Relaxed structures: AuSnAs

One point defect at a time was put into AuSnAs: Sn-on-As antisite; Sn vacancy; As-on-Au antisite. The perfect cell has 36 atoms. Its lattice was held, and the atoms relaxed.

AuSnAs (P1), relaxed in r2SCAN:
36
Lattice="6.9406 3.2667 -5.9328 7.8367 -6.5335 -0.0288 -8.7329 -3.2667 -5.8751" pbc="T T T"
Au 3.26 -3.27 -10.264
Au -0.658 -0.004 -10.25
As 3.381 -5.619 -9.322
As -0.537 -2.352 -9.307
As 5.689 -5.615 -8.432
As 1.771 -2.348 -8.418
Au 1.886 -6.533 -7.476
Au -2.032 -3.266 -7.462
Au 5.804 -3.266 -7.491
Au 1.886 0.001 -7.476
Sn -2.218 -7.352 -6.396
Sn -6.136 -4.086 -6.381
Sn 1.7 -4.086 -6.41
Sn 9.537 -4.086 -6.439
Sn -2.218 -0.819 -6.396
Sn 5.619 -0.819 -6.425
Sn 12.179 -4.091 -5.456
Sn 0.424 -7.358 -5.413
Sn -3.494 -4.091 -5.399
Sn 4.343 -4.091 -5.428
Sn 0.424 -0.824 -5.413
Sn 8.261 -0.824 -5.442
Au 4.157 -6.537 -4.36
Au 8.075 -3.27 -4.375
Au 4.157 -0.004 -4.36
Au 0.238 -3.27 -4.346
As 0.359 -5.619 -3.403
As 8.196 -5.619 -3.432
As -3.56 -2.352 -3.389
As 4.277 -2.352 -3.418
As 2.667 -5.615 -2.514
As -1.252 -2.348 -2.5
As 6.585 -2.348 -2.529
As 2.667 0.918 -2.514
Au 6.701 -6.533 -1.587
Au 2.782 -3.266 -1.572

AuSnAs (P1), relaxed in PBEsol:
36
Lattice="6.758 3.2805 -5.9839 7.5414 -6.561 -0.1334 -8.3248 -3.2805 -5.7171" pbc="T T T"
Au 3.254 -3.284 -10.233
Au -0.517 -0.003 -10.167
As 3.335 -5.623 -9.324
As -0.436 -2.343 -9.257
As 5.633 -5.62 -8.426
As 1.862 -2.34 -8.359
Au 5.711 -3.281 -7.516
Au 1.94 -6.561 -7.449
Au -1.831 -3.281 -7.383
Au 1.94 0 -7.449
Sn 9.202 -4.122 -6.543
Sn 5.432 -0.841 -6.476
Sn 1.661 -4.122 -6.409
Sn -2.11 -7.402 -6.343
Sn -5.88 -4.122 -6.276
Sn -2.11 -0.841 -6.343
Sn 11.847 -4.127 -5.563
Sn 8.076 -0.846 -5.496
Sn 0.534 -7.407 -5.363
Sn 4.305 -4.127 -5.429
Sn 0.534 -0.846 -5.363
Sn -3.236 -4.127 -5.296
Au 4.037 -6.564 -4.383
Au 7.808 -3.284 -4.449
Au 4.037 -0.003 -4.383
Au 0.266 -3.284 -4.316
As 7.889 -5.623 -3.54
As 4.118 -2.343 -3.474
As 0.348 -5.623 -3.407
As -3.423 -2.343 -3.34
As 6.416 -2.34 -2.575
As 2.645 -5.62 -2.508
As 2.646 0.941 -2.508
As -1.125 -2.34 -2.442
Au 6.494 -6.561 -1.665
Au 2.723 -3.281 -1.599

A neutral Sn-on-As antisite in AuSnAs (P1), 36-atom cell, relaxed in r2SCAN:
36
Lattice="6.9406 3.2667 -5.9328 7.8367 -6.5335 -0.0288 -8.7329 -3.2667 -5.8751" pbc="T T T"
Au 3.218 -3.26 -10.298
Au -0.52 -0.044 -10.273
As 3.209 -5.598 -9.392
As -0.481 -2.351 -9.282
Sn 5.682 -5.599 -8.445
As 1.81 -2.358 -8.39
Au 1.797 -6.518 -7.485
Au 1.875 -0.013 -7.483
Au -1.98 -3.308 -7.446
Au 5.888 -3.171 -7.403
Sn -6.087 -4.122 -6.458
Sn 9.471 -4.102 -6.476
Sn -2.24 -7.35 -6.41
Sn 1.765 -4.095 -6.378
Sn 5.611 -0.722 -6.383
Sn -2.185 -0.904 -6.312
Sn 12.1 -4.08 -5.479
Sn 0.396 -7.392 -5.391
Sn -3.473 -4.09 -5.405
Sn 4.418 -4.125 -5.415
Sn 0.46 -0.849 -5.381
Sn 8.275 -0.799 -5.448
Au 8.034 -3.266 -4.409
Au 4.196 -6.552 -4.3
Au 0.281 -3.275 -4.323
Au 4.129 0.036 -4.334
As 8.161 -5.606 -3.454
As 0.352 -5.62 -3.404
As -3.548 -2.363 -3.382
As 4.278 -2.341 -3.436
As 2.646 -5.627 -2.527
As 6.576 -2.354 -2.545
As -1.243 -2.329 -2.504
As 2.609 0.941 -2.528
Au 6.639 -6.515 -1.614
Au 2.799 -3.295 -1.608

A neutral Sn-on-As antisite in AuSnAs (P1), 36-atom cell, relaxed in PBEsol:
36
Lattice="6.758 3.2805 -5.9839 7.5414 -6.561 -0.1334 -8.3248 -3.2805 -5.7171" pbc="T T T"
Au 3.167 -3.286 -10.294
Au -0.334 -0.041 -10.169
As 3.152 -5.609 -9.396
As -0.373 -2.343 -9.212
Sn 5.632 -5.573 -8.446
As 1.911 -2.365 -8.321
Au 1.841 -6.545 -7.457
Au 1.903 -0.011 -7.484
Au -1.771 -3.32 -7.364
Au 5.902 -3.179 -7.362
Sn 9.065 -4.143 -6.616
Sn -2.147 -7.416 -6.36
Sn -5.835 -4.14 -6.357
Sn 5.449 -0.739 -6.405
Sn 1.782 -4.134 -6.347
Sn -2.104 -0.918 -6.287
Sn 11.716 -4.115 -5.605
Sn 8.139 -0.823 -5.474
Sn 4.444 -4.15 -5.383
Sn 0.562 -0.874 -5.351
Sn 0.495 -7.443 -5.344
Sn -3.207 -4.138 -5.31
Au 7.717 -3.287 -4.505
Au 3.991 0.042 -4.359
Au 4.13 -6.574 -4.302
Au 0.311 -3.289 -4.299
As 7.81 -5.624 -3.577
As 4.117 -2.315 -3.479
As 0.367 -5.625 -3.403
As -3.41 -2.367 -3.347
As 6.409 -2.346 -2.578
As 2.657 -5.621 -2.521
As 2.553 0.97 -2.536
As -1.121 -2.341 -2.447
Au 6.373 -6.552 -1.722
Au 2.734 -3.296 -1.631

A neutral Sn vacancy in AuSnAs (P1), 36-atom cell, relaxed in r2SCAN:
35
Lattice="6.9406 3.2667 -5.9328 7.8367 -6.5335 -0.0288 -8.7329 -3.2667 -5.8751" pbc="T T T"
Au 2.864 -3.281 -10.534
Au -0.295 -0.008 -10.222
As 3.393 -5.553 -9.403
As -0.66 -2.328 -9.252
As 5.692 -5.597 -8.532
As 1.656 -2.361 -8.465
Au 1.88 -6.533 -7.528
Au 5.791 -3.27 -7.514
Au -2.504 -3.24 -7.499
Au 1.722 0.012 -7.539
Sn -2.422 -0.797 -6.459
Sn 5.657 -0.793 -6.482
Sn -2.218 -7.404 -6.372
Sn 1.662 -4.081 -6.44
Sn 9.5 -4.092 -6.441
Sn -4.871 -4.026 -5.91
Sn 4.312 -4.094 -5.458
Sn 12.156 -4.111 -5.486
Sn 0.265 -0.828 -5.456
Sn 0.486 -7.371 -5.385
Sn 8.296 -0.806 -5.376
Au 0.132 -3.271 -4.407
Au 4.023 -6.523 -4.34
Au 8.157 -3.267 -4.273
Au 4.239 -0.003 -4.34
As -3.812 -2.409 -3.563
As 8.315 -5.681 -3.384
As 0.345 -5.575 -3.399
As 4.308 -2.372 -3.409
As -1.475 -2.382 -2.645
As 2.617 -5.536 -2.46
As 6.568 -2.341 -2.486
As 2.809 0.819 -2.383
Au 6.631 -6.562 -1.672
Au 3.135 -3.243 -1.307

A neutral Sn vacancy in AuSnAs (P1), 36-atom cell, relaxed in PBEsol:
35
Lattice="6.758 3.2805 -5.9839 7.5414 -6.561 -0.1334 -8.3248 -3.2805 -5.7171" pbc="T T T"
Au 2.821 -3.31 -10.487
Au -0.154 -0.005 -10.128
As 3.363 -5.569 -9.403
As -0.604 -2.32 -9.213
As 5.663 -5.599 -8.519
As 1.717 -2.356 -8.408
Au 1.969 -6.567 -7.496
Au 5.719 -3.284 -7.528
Au 1.731 0.018 -7.535
Au -2.299 -3.249 -7.426
Sn 9.132 -4.121 -6.548
Sn 5.488 -0.806 -6.536
Sn 1.655 -4.126 -6.428
Sn -2.308 -0.805 -6.41
Sn -2.113 -7.473 -6.308
Sn -4.603 -4.065 -5.799
Sn 11.802 -4.149 -5.602
Sn 4.309 -4.128 -5.445
Sn 0.379 -0.849 -5.403
Sn 8.126 -0.844 -5.417
Sn 0.597 -7.408 -5.343
Au 3.9 -6.547 -4.364
Au 0.178 -3.281 -4.381
Au 7.935 -3.287 -4.304
Au 4.154 0.003 -4.349
As 8.023 -5.689 -3.471
As -3.717 -2.4 -3.541
As 4.176 -2.355 -3.458
As 0.328 -5.576 -3.412
As -1.378 -2.38 -2.62
As 2.597 -5.539 -2.458
As 6.43 -2.327 -2.503
As 2.809 0.837 -2.357
Au 6.347 -6.59 -1.799
Au 3.09 -3.265 -1.358

A neutral As-on-Au antisite in AuSnAs (P1), 36-atom cell, relaxed in r2SCAN:
36
Lattice="6.9406 3.2667 -5.9328 7.8367 -6.5335 -0.0288 -8.7329 -3.2667 -5.8751" pbc="T T T"
As -1.021 -0.271 -10.694
Au 3.285 -3.239 -10.254
As 3.299 -5.586 -9.29
As -0.424 -2.304 -9.273
As 5.585 -5.558 -8.431
As 1.864 -2.329 -8.367
Au -2.01 -3.214 -7.467
Au 1.837 -6.541 -7.445
Au 5.757 -3.237 -7.44
Au 1.938 0.002 -7.422
Sn -6.055 -4.18 -6.497
Sn -2.2 -7.355 -6.373
Sn 1.683 -4.102 -6.39
Sn 9.529 -4.085 -6.414
Sn -2.223 -0.762 -6.403
Sn 5.653 -0.78 -6.395
Sn 8.317 -0.789 -5.451
Sn -3.461 -4.064 -5.394
Sn 4.331 -4.115 -5.402
Sn 12.179 -4.076 -5.435
Sn 0.414 -0.816 -5.408
Sn 0.463 -7.404 -5.336
Au 8.101 -3.23 -4.354
Au 4.153 -6.558 -4.342
Au 0.223 -3.27 -4.338
Au 4.187 0.016 -4.336
As 0.338 -5.634 -3.368
As 8.18 -5.595 -3.433
As -3.559 -2.347 -3.374
As 4.347 -2.35 -3.406
As 2.651 -5.668 -2.519
As -1.254 -2.332 -2.495
As 6.646 -2.315 -2.497
As 2.644 0.924 -2.524
Au 6.661 -6.51 -1.606
Au 2.863 -3.341 -1.62

A neutral As-on-Au antisite in AuSnAs (P1), 36-atom cell, relaxed in PBEsol:
36
Lattice="6.758 3.2805 -5.9839 7.5414 -6.561 -0.1334 -8.3248 -3.2805 -5.7171" pbc="T T T"
As -0.945 -0.215 -10.508
Au 3.283 -3.253 -10.242
As 3.258 -5.59 -9.311
As -0.317 -2.32 -9.197
As 5.54 -5.567 -8.421
As 1.976 -2.32 -8.307
Au 1.871 -6.551 -7.45
Au 5.68 -3.246 -7.472
Au -1.803 -3.247 -7.381
Au 2.001 0.002 -7.393
Sn 9.177 -4.12 -6.536
Sn -5.864 -4.206 -6.377
Sn 1.645 -4.133 -6.391
Sn 5.479 -0.801 -6.434
Sn -2.036 -7.411 -6.307
Sn -2.1 -0.807 -6.347
Sn 11.855 -4.132 -5.546
Sn 8.15 -0.812 -5.494
Sn 4.303 -4.142 -5.409
Sn 0.542 -0.843 -5.355
Sn 0.652 -7.455 -5.27
Sn -3.248 -4.103 -5.319
Au 4.025 -6.589 -4.384
Au 7.848 -3.245 -4.431
Au 4.058 0.003 -4.35
Au 0.264 -3.275 -4.305
As 7.856 -5.598 -3.553
As 0.326 -5.621 -3.378
As 4.202 -2.343 -3.445
As -3.439 -2.349 -3.344
As 2.635 -5.662 -2.523
As 6.498 -2.317 -2.535
As 2.601 0.95 -2.522
As -1.145 -2.332 -2.449
Au 6.398 -6.535 -1.723
Au 2.8 -3.347 -1.641
